Relaxed structures from a DFT study of the reaction La-O + NH3 → La-NH2 + H-O of one molecule with one La-O bond in amorphous LaAlO3

They can include metastable forms, forms that only their symmetry keeps from distorting, and reference structures, such as a clean host or a free molecule. Many lattices were held, and may come from another functional. Learned potentials proposed many of the starting structures, and made any amorphous part.

A cell of the film after the gas was taken out (21 Al, 21 La and 63 O atoms), relaxed in r2SCAN+rVV10:
105
Lattice="11.3335 0.2882 -0.0086 0.2871 11.6971 -0.0425 -0.0135 -0.0481 11.3917" pbc="T T T"
Al 6.619 5.778 0.039
O 10.843 7.579 -0.029
O 0.781 9.935 0.02
Al 2.532 9.743 0.092
O 3.065 8.094 0.428
Al 10.69 9.265 0.449
Al 2.18 3.756 0.522
La 11.125 1.083 0.622
O 5.383 1.369 0.682
O 9.351 3.022 0.918
O 8.075 6.326 0.891
O 5.428 6.787 0.867
O 1.59 5.339 1.038
La 10.28 5.248 1.085
O 0.96 2.725 1.231
Al 5.339 3.059 1.157
O 3.225 10.869 1.226
O 3.651 3.409 1.37
Al 4.082 7.51 1.75
La 5.686 11.027 2.07
O 9.309 0.455 2.247
O 10.485 9.442 2.261
O 7.64 9.729 2.357
O 4.969 8.771 2.62
O 6.164 3.234 2.699
Al 9.12 10.57 2.685
Al 1.841 5.719 2.801
La 7.156 7.508 2.761
Al 2.45 10.72 2.816
O 0.869 0.198 2.883
La 8.574 2.618 2.994
O 3.402 6.508 2.996
La 2.408 2.058 3.109
O 0.451 6.713 3.143
O 9.436 4.863 3.239
Al 0.318 8.404 3.439
O 1.891 9.192 3.432
O 6.622 0.696 3.849
O 3.794 11.263 3.811
O 2.085 4.322 3.884
Al 5.894 2.266 4.156
O 8.911 10.595 4.508
O 4.241 2.32 4.562
O 5.934 6.922 4.659
O 8.895 7.327 4.685
La 4.465 5.002 4.827
Al 9.658 5.645 4.774
La 4.108 8.883 4.884
La 11.065 0.309 5.078
O 9.613 2.16 5.101
O 10.977 9.102 5.072
Al 7.405 11.383 5.192
O 1.549 1.48 5.309
O 6.842 3.143 5.288
Al 9.215 8.993 5.315
O 5.936 10.448 5.63
O 11.156 5.66 5.656
La 1.334 3.628 6.136
O 8.706 4.752 6.064
O 3.134 7.035 6.093
La 3.688 0.535 6.216
Al 8.338 2.858 6.163
O 7.967 9.172 6.513
O 2.65 10.384 6.534
O 7.46 0.784 6.568
O 3.4 4.04 6.649
La 7.336 6.749 6.652
La 0.793 7.255 6.689
O 5.384 5.603 7.104
O 11.081 11.905 7.342
Al 4.25 6.918 7.436
O 5.291 8.363 7.415
Al 6.458 9.753 7.371
O 8.961 2.657 7.849
O 9.483 7.011 7.83
La 10.21 4.838 8.05
O 5.716 11.303 8.07
Al 6.741 0.836 8.167
O 0.407 2.458 8.219
O 1.004 5.472 8.188
Al 10.343 1.607 8.304
O 3.234 1.739 8.346
La 4.494 3.997 8.64
La 1.465 10.486 8.55
O 6.097 2.367 8.739
O 0.96 8.297 8.718
O 7.251 9.251 9.045
O 3.724 6.624 9.071
Al 1.791 2.179 9.282
O 7.561 0.349 9.652
O 6.708 6.438 9.822
La 8.86 7.479 9.95
O 10.091 1.427 10.006
O 3.384 9.976 9.962
La 5.178 8.299 10.102
La 4.266 0.381 10.217
O 2.344 3.64 10.169
O 9.471 4.955 10.182
La 1.599 6.558 10.159
O 1.686 0.746 10.281
La 8.127 2.716 10.33
Al 7.704 10.456 10.306
O 9.172 9.773 11.067
O 6.135 10.324 11.179
O 6.164 4.032 11.36

A cell of the film with the gas or its products, at a minimum along the reaction's path (21 Al, 3 H, 21 La, 1 N and 63 O atoms), relaxed in r2SCAN+rVV10:
109
Lattice="11.3335 0.2882 -0.0086 0.2871 11.6971 -0.0425 -0.0135 -0.0481 11.3917" pbc="T T T"
Al 6.592 5.78 0.015
O 10.849 7.523 -0.004
O 0.74 9.921 0.001
Al 2.485 9.709 0.081
O 5.679 1.411 0.162
O 2.986 8.072 0.438
Al 10.675 9.214 0.439
Al 2.198 3.606 0.523
La 11.147 1.041 0.622
O 9.336 3.048 0.915
O 8.013 6.299 0.929
O 5.379 6.811 0.855
Al 5.452 2.942 1.056
O 1.744 5.229 1.062
La 10.21 5.22 1.074
O 3.673 2.933 1.192
O 3.201 10.885 1.164
O 0.932 2.694 1.31
Al 4.039 7.584 1.741
O 9.224 0.38 2.044
La 5.748 11.114 1.984
O 10.483 9.403 2.246
H 4.786 5.339 2.341
O 7.618 9.727 2.325
O 6.449 2.299 2.425
N 5.386 4.52 2.465
O 4.928 8.851 2.592
Al 9.122 10.54 2.654
H 6.325 4.729 2.807
Al 1.859 5.701 2.796
La 7.098 7.561 2.759
Al 2.466 10.746 2.768
O 0.862 0.202 2.907
O 3.39 6.567 3.002
La 8.818 2.501 3.078
H 4.96 3.811 3.071
O 0.468 6.69 3.104
La 2.414 2.052 3.162
O 9.321 4.868 3.234
Al 0.324 8.374 3.415
O 1.87 9.234 3.415
O 3.781 11.35 3.761
O 2.132 4.34 3.921
O 6.41 0.261 4.075
Al 6.042 1.958 4.103
O 4.439 2.486 4.469
O 8.978 10.556 4.452
O 8.843 7.402 4.623
O 5.83 7.033 4.707
Al 9.497 5.679 4.763
La 4.021 8.844 4.871
O 7.243 2.768 5.043
La 4.31 5.068 5.038
O 11.02 9.048 5.076
O 9.829 1.838 5.2
La 0.344 11.462 5.195
Al 9.252 8.995 5.286
Al 7.355 10.95 5.316
O 1.68 1.48 5.352
O 11.019 5.542 5.609
O 5.691 10.3 5.783
O 8.443 5.043 6.048
La 3.721 0.554 6.209
Al 8.368 2.046 6.171
La 1.223 3.585 6.191
O 3.032 7.003 6.173
O 7.867 9.386 6.356
O 2.452 10.509 6.455
O 7.445 0.528 6.599
La 7.247 6.835 6.67
O 3.305 3.962 6.766
La 0.603 7.135 6.753
O 5.305 5.601 7.168
Al 4.13 6.883 7.538
Al 6.284 9.71 7.454
O 11.038 11.767 7.453
O 5.131 8.337 7.561
O 9.508 7.104 7.727
O 8.905 2.45 7.812
La 9.943 4.732 7.951
O 5.633 11.273 8.135
Al 6.705 0.729 8.197
O 0.322 2.401 8.203
O 0.807 5.324 8.17
Al 10.315 1.505 8.37
O 3.193 1.689 8.359
O 6.1 2.302 8.611
La 1.421 10.376 8.598
La 4.51 3.938 8.72
O 0.96 8.173 8.756
O 7.227 9.187 8.97
Al 1.725 2.147 9.247
O 3.653 6.495 9.162
O 7.621 0.216 9.584
O 6.7 6.468 9.817
La 8.894 7.43 9.905
O 3.339 9.92 9.955
O 10.042 1.397 10.067
O 9.479 5.045 10.131
La 5.129 8.259 10.145
La 4.155 0.366 10.205
O 1.593 0.714 10.247
O 2.267 3.593 10.16
La 1.522 6.364 10.163
Al 7.693 10.355 10.272
La 7.977 2.453 10.477
O 9.156 9.668 11.026
O 6.139 4.04 11.239
O 6.146 10.227 11.161

A cell of the film with the gas or its products, at a minimum along the reaction's path (21 Al, 3 H, 21 La, 1 N and 63 O atoms), relaxed in r2SCAN+rVV10:
109
Lattice="11.3335 0.2882 -0.0086 0.2871 11.6971 -0.0425 -0.0135 -0.0481 11.3917" pbc="T T T"
O 6.211 3.985 0.022
Al 6.567 5.717 0.033
O 0.656 9.856 -0.031
Al 2.391 9.581 0.07
O 2.919 7.946 0.413
Al 10.572 9.187 0.418
O 4.91 1.278 0.515
La 11.182 1.019 0.601
Al 2.269 3.714 0.562
O 9.484 3.052 0.923
O 7.988 6.369 0.868
O 5.318 6.676 0.876
Al 5.301 2.873 1.066
O 1.493 5.226 1.056
La 10.153 5.311 1.078
O 3.066 10.78 1.133
O 1.195 2.517 1.212
O 3.761 3.579 1.483
Al 3.967 7.446 1.731
O 9.208 0.39 2.032
La 5.582 11.049 1.995
O 10.385 9.383 2.226
H 5.882 5.37 2.312
O 7.546 9.77 2.279
O 6.358 2.411 2.417
O 4.832 8.779 2.514
Al 9.049 10.561 2.637
Al 2.362 10.713 2.74
Al 1.736 5.668 2.796
La 7.005 7.64 2.755
O 0.809 0.213 2.892
H 6.278 3.937 2.913
O 3.268 6.521 3.02
La 2.483 2.03 3.135
La 8.838 2.476 3.064
O 0.345 6.673 3.103
N 6.298 4.948 3.152
O 9.289 4.884 3.216
H 7.324 5.088 3.171
Al 0.219 8.362 3.406
O 1.754 9.224 3.414
O 3.704 11.286 3.726
O 2.005 4.292 3.896
O 6.385 0.269 4.027
Al 6.008 1.959 4.101
O 8.911 10.565 4.436
O 4.414 2.409 4.552
O 8.78 7.428 4.594
Al 9.47 5.72 4.733
O 5.738 7.278 4.75
La 4.298 5.057 4.848
La 3.958 8.859 4.852
O 7.266 2.727 5
O 10.949 9.049 5.076
O 9.829 1.842 5.177
La 0.345 11.453 5.17
O 1.665 1.475 5.31
Al 9.186 9.015 5.284
Al 7.301 10.985 5.316
O 10.978 5.572 5.593
O 5.64 10.346 5.78
O 8.402 5.066 5.992
La 1.207 3.582 6.139
O 2.964 7.03 6.124
La 3.683 0.561 6.21
Al 8.368 2.024 6.158
O 7.815 9.412 6.362
O 2.379 10.522 6.479
O 7.415 0.545 6.632
La 7.177 6.855 6.608
O 3.281 3.982 6.664
La 0.598 7.143 6.705
O 5.257 5.613 7.045
Al 6.236 9.724 7.445
O 10.993 11.788 7.412
Al 4.087 6.88 7.456
O 5.083 8.344 7.565
O 9.428 7.102 7.721
O 8.93 2.471 7.785
La 9.909 4.772 7.857
O 0.768 5.321 8.148
O 5.624 11.302 8.125
O 0.341 2.438 8.203
Al 6.684 0.773 8.254
Al 10.351 1.535 8.336
O 3.208 1.737 8.337
La 4.478 3.945 8.605
La 1.299 10.341 8.594
O 6.145 2.378 8.653
O 0.859 8.135 8.736
O 7.162 9.189 8.979
O 3.599 6.473 9.08
Al 1.743 2.169 9.245
O 7.492 0.289 9.728
O 6.6 6.361 9.809
La 8.784 7.417 9.876
O 3.228 9.792 9.931
O 10.055 1.379 10.028
La 4.023 0.211 10.135
O 1.563 0.66 10.132
O 9.316 4.913 10.078
La 1.468 6.352 10.112
La 5.061 8.176 10.129
O 2.352 3.584 10.193
Al 7.596 10.365 10.294
La 8.164 2.669 10.379
O 9.06 9.646 11.01
O 6.026 10.203 11.141
O 10.735 7.455 11.333

A cell of the film with the gas or its products, at a minimum along the reaction's path (21 Al, 3 H, 21 La, 1 N and 63 O atoms), relaxed in r2SCAN+rVV10:
109
Lattice="11.3335 0.2882 -0.0086 0.2871 11.6971 -0.0425 -0.0135 -0.0481 11.3917" pbc="T T T"
O 10.893 7.623 0.128
Al 2.467 9.674 0.052
O 5.284 1.432 0.423
O 3.002 8.045 0.374
Al 10.658 9.303 0.459
La 11.178 1.069 0.581
Al 2.147 3.705 0.596
O 5.414 6.805 0.713
O 8.094 6.283 0.799
O 9.41 3.143 0.917
O 1.572 5.311 1.066
La 10.285 5.312 1.135
O 3.151 10.829 1.171
Al 5.382 3.143 1.293
O 0.957 2.683 1.368
O 3.621 3.291 1.396
Al 4.084 7.519 1.641
O 9.059 0.403 1.806
La 5.672 10.934 1.945
O 6.743 2.308 2.245
O 10.482 9.521 2.254
O 7.638 9.612 2.29
H 5.124 5.397 2.414
H 6.683 4.798 2.497
N 5.689 4.58 2.646
O 4.987 8.735 2.553
Al 9.046 10.601 2.597
Al 1.827 5.876 2.735
La 7.157 7.44 2.783
Al 2.411 10.683 2.775
O 0.813 0.157 2.906
O 3.368 6.629 2.931
La 2.49 1.927 3.106
La 8.988 2.572 3.073
O 0.399 6.724 3.216
O 9.166 4.963 3.265
Al 0.271 8.437 3.431
O 1.863 9.171 3.418
O 3.731 11.294 3.747
Al 6.143 1.852 3.839
O 2.132 4.417 3.817
H 3.105 4.472 3.783
O 6.475 0.17 3.905
O 4.539 2.276 4.289
O 8.957 10.609 4.397
O 8.905 7.434 4.702
Al 9.384 5.665 4.844
O 5.939 7.021 4.781
La 4.055 8.597 4.797
O 7.226 2.698 4.957
O 9.785 1.737 5.135
O 11.016 9.148 5.093
La 5.597 4.557 5.238
Al 9.247 9.076 5.25
O 1.721 1.601 5.315
Al 7.314 10.945 5.26
La 0.408 11.507 5.272
O 10.897 5.318 5.676
O 5.65 10.307 5.718
O 8.151 5.085 6.013
Al 8.361 1.959 6.118
La 3.739 0.554 6.169
O 2.918 6.984 6.182
La 1.626 3.711 6.285
O 7.859 9.457 6.324
O 2.36 10.663 6.536
O 7.335 0.545 6.561
O 3.835 3.764 6.575
La 0.532 7.086 6.647
La 7.315 7.031 6.904
O 5.427 5.652 7.312
Al 6.178 9.751 7.396
Al 4.09 6.807 7.458
O 5.048 8.34 7.483
O 10.963 11.787 7.51
O 8.875 2.449 7.717
O 9.549 7.019 7.729
La 9.989 4.662 7.948
O 0.968 5.232 8.009
O 5.596 11.306 8.102
Al 6.703 0.741 8.218
O 0.279 2.421 8.213
Al 10.235 1.533 8.42
O 3.148 1.836 8.364
La 1.316 10.326 8.613
O 0.801 8.105 8.68
O 6.085 2.238 8.832
La 4.571 3.94 8.832
O 7.165 9.122 8.872
O 3.604 6.457 9.108
Al 1.677 2.197 9.274
O 7.87 11.818 9.541
O 6.819 6.383 9.739
O 3.298 9.913 9.919
La 9.023 7.391 9.975
O 9.915 1.45 10.115
O 10.243 5.366 10.123
La 1.373 6.29 10.083
La 5.07 8.179 10.053
La 4.096 0.368 10.169
O 1.556 0.731 10.229
O 2.229 3.616 10.233
Al 7.645 10.239 10.202
La 7.751 2.036 11.021
O 9.137 9.646 10.972
O 6.105 10.185 11.094
O 6.137 3.997 11.279
Al 6.622 5.691 11.349
O 0.715 9.917 11.345

A cell of the film after the reaction (21 Al, 3 H, 21 La, 1 N and 63 O atoms), relaxed in r2SCAN+rVV10:
109
Lattice="11.3335 0.2882 -0.0086 0.2871 11.6971 -0.0425 -0.0135 -0.0481 11.3917" pbc="T T T"
O 10.89 7.609 0.1
Al 2.467 9.653 0.065
O 5.258 1.451 0.377
O 2.992 8.021 0.396
Al 10.657 9.287 0.45
La 11.182 1.056 0.587
Al 2.177 3.705 0.572
O 5.412 6.793 0.727
O 8.095 6.275 0.799
O 9.388 3.134 0.912
O 1.6 5.308 1.042
La 10.302 5.288 1.115
O 3.156 10.822 1.166
O 0.962 2.684 1.296
Al 5.378 3.126 1.284
O 3.622 3.316 1.441
Al 4.069 7.484 1.666
O 9.057 0.404 1.813
La 5.655 10.954 1.955
O 6.695 2.241 2.243
O 10.48 9.531 2.241
O 7.619 9.626 2.281
H 6.76 4.788 2.433
H 5.195 5.379 2.366
N 5.771 4.571 2.604
O 4.962 8.725 2.56
Al 9.039 10.597 2.588
Al 1.826 5.835 2.736
La 7.148 7.45 2.768
Al 2.426 10.74 2.776
O 0.832 0.218 2.911
O 3.382 6.55 2.955
La 8.939 2.566 3.066
La 2.415 2.063 3.171
O 9.213 4.949 3.245
O 0.422 6.771 3.156
Al 0.286 8.466 3.413
O 1.865 9.227 3.422
O 3.75 11.336 3.742
O 6.446 0.173 3.94
Al 6.107 1.854 3.862
O 1.586 4.41 3.856
O 4.503 2.295 4.297
H 0.712 4.657 4.291
O 8.948 10.593 4.39
O 8.905 7.425 4.684
Al 9.407 5.663 4.818
O 5.937 7.023 4.769
La 4.044 8.605 4.805
O 7.175 2.73 4.968
O 9.748 1.735 5.121
O 11.018 9.144 5.083
La 5.444 4.595 5.154
Al 9.251 9.062 5.245
Al 7.319 10.936 5.268
La 0.388 11.504 5.266
O 1.705 1.572 5.372
O 10.968 5.317 5.582
O 5.66 10.27 5.719
O 8.226 5.068 6.015
La 3.747 0.514 6.148
Al 8.332 1.99 6.114
O 2.945 6.953 6.18
O 7.873 9.445 6.333
La 1.67 3.636 6.429
O 2.374 10.605 6.51
O 7.341 0.546 6.558
O 3.842 3.75 6.609
La 0.565 7.094 6.637
La 7.322 6.993 6.864
O 5.44 5.629 7.29
Al 6.194 9.719 7.4
Al 4.111 6.789 7.464
O 5.059 8.318 7.492
O 10.988 11.798 7.506
O 8.888 2.451 7.712
O 9.566 7.015 7.706
La 9.993 4.665 7.928
O 0.946 5.248 8.013
O 5.605 11.279 8.093
Al 6.708 0.714 8.212
O 3.131 1.81 8.338
O 0.284 2.422 8.258
Al 10.237 1.531 8.425
La 1.34 10.323 8.604
O 0.825 8.105 8.667
O 6.107 2.214 8.832
La 4.636 3.94 8.854
O 7.168 9.098 8.886
O 3.617 6.435 9.11
Al 1.695 2.17 9.3
O 7.878 11.794 9.533
O 6.804 6.357 9.743
O 3.3 9.878 9.928
La 9.011 7.375 9.959
O 9.913 1.426 10.117
O 10.211 5.343 10.105
La 1.384 6.3 10.084
La 5.075 8.165 10.068
La 4.101 0.34 10.157
O 1.568 0.702 10.238
O 2.287 3.601 10.214
Al 7.643 10.224 10.209
La 7.752 2.023 10.996
O 9.131 9.626 10.977
O 6.099 10.187 11.097
O 6.126 3.984 11.26
O 0.716 9.901 11.344
Al 6.621 5.677 11.359

A cell of the film with the gas or its products, at a minimum along the reaction's path (21 Al, 3 H, 21 La, 1 N and 63 O atoms), relaxed in r2SCAN+rVV10:
109
Lattice="11.3085 -0.0974 0.2055 -0.0969 11.4172 0.0077 0.2044 0.0072 11.6078" pbc="T T T"
O 11.03 3.179 0.485
Al 9.415 4.178 0.536
O 0.991 5.953 0.592
La 3.549 5.978 0.599
Al 1.319 10.39 0.614
O 8.209 5.693 0.691
O 0.896 0.668 0.823
O 2.432 3.746 0.796
O 5.328 3.899 1.012
O 6.329 10.16 1.076
O 3.728 1.301 1.211
O 8.235 2.982 1.196
Al 3.926 3.011 1.437
Al 0.619 4.407 1.376
O 0.161 9.254 1.525
O 5.317 6.961 1.776
La 10.139 7.169 1.78
O 8.822 11.304 1.965
O 10.218 4.831 2.105
O 8.145 8.259 2.218
Al 7.71 9.967 2.172
La 6.929 4.951 2.432
O 2.22 10.409 2.382
La 1.538 1.517 2.732
La 4.666 10.716 2.654
O 1.063 4.076 3.07
Al 0.711 9.803 3.083
La 8.112 1.621 3.177
O 3.732 3.304 3.19
O 3.219 6.019 3.213
O 5.88 1.452 3.45
Al 4.658 7.014 3.433
Al 2.596 4.53 3.818
O 7.008 10.187 3.824
O 0.023 11.215 3.811
O 4.04 8.61 3.907
O 3.323 0.952 4.184
O 8.156 3.898 4.205
O 9.825 6.801 4.202
O 0.853 8.392 4.181
Al 4.59 2.218 4.317
O 6.033 6.322 4.301
La 7.738 7.934 4.731
Al 2.504 8.503 4.821
La 10.357 4.476 4.863
O 0.328 2.18 5.055
O 9.081 0.99 5.256
Al 10.757 0.544 5.363
Al 10.818 7.618 5.422
O 2.276 4.097 5.476
Al 3.184 0.094 5.681
O 4.959 3.039 5.782
O 2.35 9.965 5.799
O 2.936 7.314 6.001
O 9.76 8.902 5.998
O 4.752 11.12 5.968
La 7.071 11.259 6.16
Al 1.511 2.684 6.25
La 7.061 4.201 6.321
O 11.255 6.28 6.471
O 8.018 6.365 6.72
O 2.539 1.318 6.787
O 6.74 8.805 6.789
O 10.996 -0.08 6.982
O 9.325 3.934 7.017
La 4.396 8.775 7.064
La 2.053 5.663 7.301
O 7.003 1.859 7.371
Al 9.877 9.919 7.43
H 5.069 -0.033 7.483
O 0.88 3.482 7.648
Al 7.074 7.369 7.802
O 5.399 6.716 7.922
La 4.629 2.413 8.021
O 8.469 10.791 8.016
La 9.434 1.839 8.146
N 5.17 11.133 8.484
La 9.757 5.779 8.627
La 1.299 11.131 8.58
O 6.248 4.121 8.684
O 10.801 9.147 8.666
O 3.015 9.459 8.762
H 4.319 10.626 8.782
O 3.601 4.525 8.852
Al 5.129 5.422 9.078
H 5.367 0.477 9.193
O 0.87 5.752 9.331
O 7.99 7.336 9.283
O 11.271 1.307 9.609
O 2.915 1.442 9.775
La 1.346 3.262 9.949
O 8.389 1.32 10.248
La 7.118 10.742 10.193
O 9.374 4.141 10.301
O 5.348 8.891 10.331
Al 3.619 9.052 10.362
Al 10.507 9.088 10.389
O 5.492 1.282 10.547
O 5.474 5.919 10.697
Al 1.071 6.839 10.677
O 0.535 10.238 10.689
La 7.054 3.186 10.781
O 2.627 7.68 10.844
O 10.789 7.468 10.96
O 9.038 9.768 11.031
Al 3.866 0.792 11.117
O 3.199 10.493 11.369
La 7.029 7.605 11.489
La 10.266 0.687 11.663

A cell of the film with the gas or its products, at a minimum along the reaction's path (21 Al, 3 H, 21 La, 1 N and 63 O atoms), relaxed in r2SCAN+rVV10:
109
Lattice="11.3085 -0.0974 0.2055 -0.0969 11.4172 0.0077 0.2044 0.0072 11.6078" pbc="T T T"
O 11.031 3.204 0.465
Al 9.421 4.214 0.522
O 0.991 5.96 0.604
La 3.55 5.962 0.588
Al 1.309 10.406 0.615
O 8.197 5.742 0.664
O 0.905 0.691 0.829
O 2.441 3.736 0.813
O 5.323 3.941 1.106
O 6.279 10.163 1.06
O 8.235 3.037 1.208
O 3.716 1.295 1.261
Al 0.61 4.416 1.378
Al 3.93 3.011 1.482
O 0.117 9.29 1.516
O 5.29 7.006 1.754
La 10.12 7.194 1.793
O 8.751 11.339 1.929
O 10.206 4.858 2.094
O 8.115 8.274 2.214
Al 7.669 9.98 2.163
La 6.96 5.033 2.444
O 2.187 10.406 2.387
La 4.628 10.712 2.669
La 1.532 1.525 2.761
O 1.038 4.072 3.073
Al 0.664 9.823 3.077
La 8.072 1.663 3.166
O 3.695 3.277 3.235
O 3.204 6.003 3.187
Al 4.623 7.024 3.41
O 5.855 1.43 3.508
Al 2.57 4.53 3.827
O 6.956 10.185 3.814
O -0.014 11.233 3.808
O 3.992 8.609 3.898
O 3.314 0.921 4.222
O 8.129 3.925 4.212
O 9.766 6.81 4.216
O 0.782 8.402 4.163
O 5.992 6.349 4.298
Al 4.564 2.207 4.369
La 7.688 7.959 4.75
Al 2.441 8.492 4.781
La 10.334 4.486 4.888
O 0.308 2.18 5.08
O 9.05 0.996 5.223
Al 10.723 0.552 5.367
Al 10.763 7.629 5.433
O 2.243 4.095 5.483
Al 3.152 0.081 5.725
O 4.936 2.998 5.847
O 2.318 9.946 5.778
O 2.847 7.267 5.935
O 9.704 8.915 6.019
O 4.71 11.122 6.096
La 7.054 11.272 6.157
Al 1.498 2.678 6.276
La 7.007 4.223 6.318
O 11.22 6.294 6.477
O 7.955 6.394 6.705
O 2.498 1.3 6.824
O 6.642 8.819 6.824
O 10.945 -0.08 6.986
O 9.292 3.972 7.013
La 4.28 8.698 7.042
O 7.047 1.86 7.345
La 2.04 5.634 7.318
Al 9.812 9.936 7.456
H 4.953 11.004 7.553
O 0.833 3.49 7.655
Al 7 7.366 7.808
O 5.336 6.656 7.903
O 8.414 10.828 8.035
La 4.766 2.226 8.103
La 9.437 1.892 8.153
La 9.742 5.816 8.623
N 5.154 10.998 8.593
La 1.254 11.101 8.57
O 6.224 4.076 8.671
O 10.739 9.156 8.684
O 2.899 9.381 8.731
O 3.561 4.459 8.889
H 5.266 10.026 8.994
H 4.246 11.242 9.004
Al 5.084 5.361 9.067
O 0.86 5.759 9.341
O 7.939 7.308 9.275
O 11.278 1.316 9.617
O 2.946 1.366 9.771
La 1.396 3.246 9.939
O 5.298 8.892 10.198
O 8.41 1.445 10.266
O 9.363 4.199 10.297
Al 3.555 9.052 10.325
La 7.086 10.978 10.304
Al 10.463 9.109 10.413
O 5.502 1.402 10.648
O 5.492 5.865 10.678
Al 1.054 6.844 10.69
O 0.504 10.258 10.7
La 7.03 3.333 10.83
O 2.614 7.68 10.872
O 10.776 7.488 10.975
O 8.98 9.787 11.029
Al 3.892 0.807 11.158
La 7.016 7.663 11.445
O 3.206 10.49 11.37
La 10.29 0.73 11.676

A cell of the film with the gas or its products, at a minimum along the reaction's path (21 Al, 3 H, 21 La, 1 N and 63 O atoms), relaxed in r2SCAN+rVV10:
109
Lattice="11.3085 -0.0974 0.2055 -0.0969 11.4172 0.0077 0.2044 0.0072 11.6078" pbc="T T T"
O 11.042 3.175 0.478
Al 9.433 4.169 0.542
O 0.995 5.947 0.578
La 3.548 5.968 0.581
Al 1.284 10.366 0.622
O 8.185 5.658 0.685
O 0.89 0.656 0.801
O 2.44 3.747 0.788
O 5.341 3.866 0.998
O 6.308 10.108 1.063
O 3.694 1.299 1.24
O 8.268 2.949 1.182
Al 3.925 3.009 1.438
Al 0.631 4.402 1.367
O 0.156 9.232 1.545
O 5.311 6.944 1.766
La 10.132 7.161 1.774
O 8.808 11.29 1.938
O 10.228 4.831 2.096
O 8.137 8.241 2.208
Al 7.699 9.95 2.151
La 6.918 4.933 2.441
O 2.211 10.409 2.387
La 1.523 1.502 2.725
La 4.665 10.698 2.659
O 1.066 4.067 3.061
Al 0.722 9.784 3.1
La 8.113 1.6 3.173
O 3.741 3.313 3.184
O 3.215 6.018 3.211
O 5.876 1.447 3.427
Al 4.656 7.01 3.428
Al 2.596 4.526 3.811
O 7.01 10.183 3.808
O 0.021 11.2 3.806
O 4.035 8.604 3.894
O 3.311 0.958 4.179
O 8.164 3.891 4.193
O 9.831 6.801 4.196
O 0.876 8.381 4.201
Al 4.588 2.211 4.298
O 6.04 6.318 4.287
La 7.739 7.94 4.735
La 10.365 4.474 4.858
Al 2.526 8.505 4.853
O 0.329 2.172 5.047
O 9.089 0.972 5.237
Al 10.762 0.533 5.356
Al 10.827 7.614 5.418
O 2.271 4.098 5.467
Al 3.187 0.092 5.674
O 4.954 3.041 5.757
O 2.345 9.971 5.818
O 4.756 11.101 5.924
O 2.975 7.336 6.043
O 9.767 8.901 5.982
Al 1.511 2.683 6.241
La 7.06 11.267 6.15
La 7.061 4.212 6.304
O 11.265 6.28 6.469
O 8.031 6.376 6.718
O 2.546 1.322 6.78
O 6.746 8.81 6.807
O 11.002 -0.085 6.975
O 9.336 3.957 7.007
La 4.407 8.828 7.142
O 7.062 1.914 7.258
La 2.078 5.663 7.294
Al 9.882 9.914 7.415
H 4.987 11.36 7.511
O 0.871 3.477 7.635
Al 7.071 7.361 7.803
O 5.407 6.692 7.917
La 4.648 2.365 7.959
O 8.477 10.792 7.997
La 9.426 1.85 8.114
N 5.226 11.312 8.516
La 9.774 5.798 8.604
La 1.291 11.136 8.574
O 6.242 4.085 8.679
O 10.793 9.128 8.652
O 2.985 9.496 8.78
O 3.59 4.512 8.855
H 4.424 10.792 8.89
Al 5.124 5.395 9.067
O 0.866 5.756 9.31
O 7.989 7.346 9.286
O 11.244 1.311 9.603
H 5.42 0.815 9.697
O 2.881 1.436 9.802
La 1.342 3.268 9.928
La 7.131 10.674 10.106
O 8.319 1.323 10.205
O 9.38 4.144 10.303
O 5.332 8.874 10.27
Al 3.605 9.054 10.356
Al 10.504 9.075 10.377
O 5.424 1.224 10.653
O 5.491 5.887 10.688
Al 1.07 6.832 10.665
O 0.523 10.223 10.687
La 7.103 3.259 10.779
O 2.631 7.664 10.826
O 10.785 7.457 10.955
O 9.037 9.757 11.016
Al 3.739 0.763 11.176
O 3.174 10.457 11.404
La 7.018 7.595 11.493
La 10.236 0.7 11.64
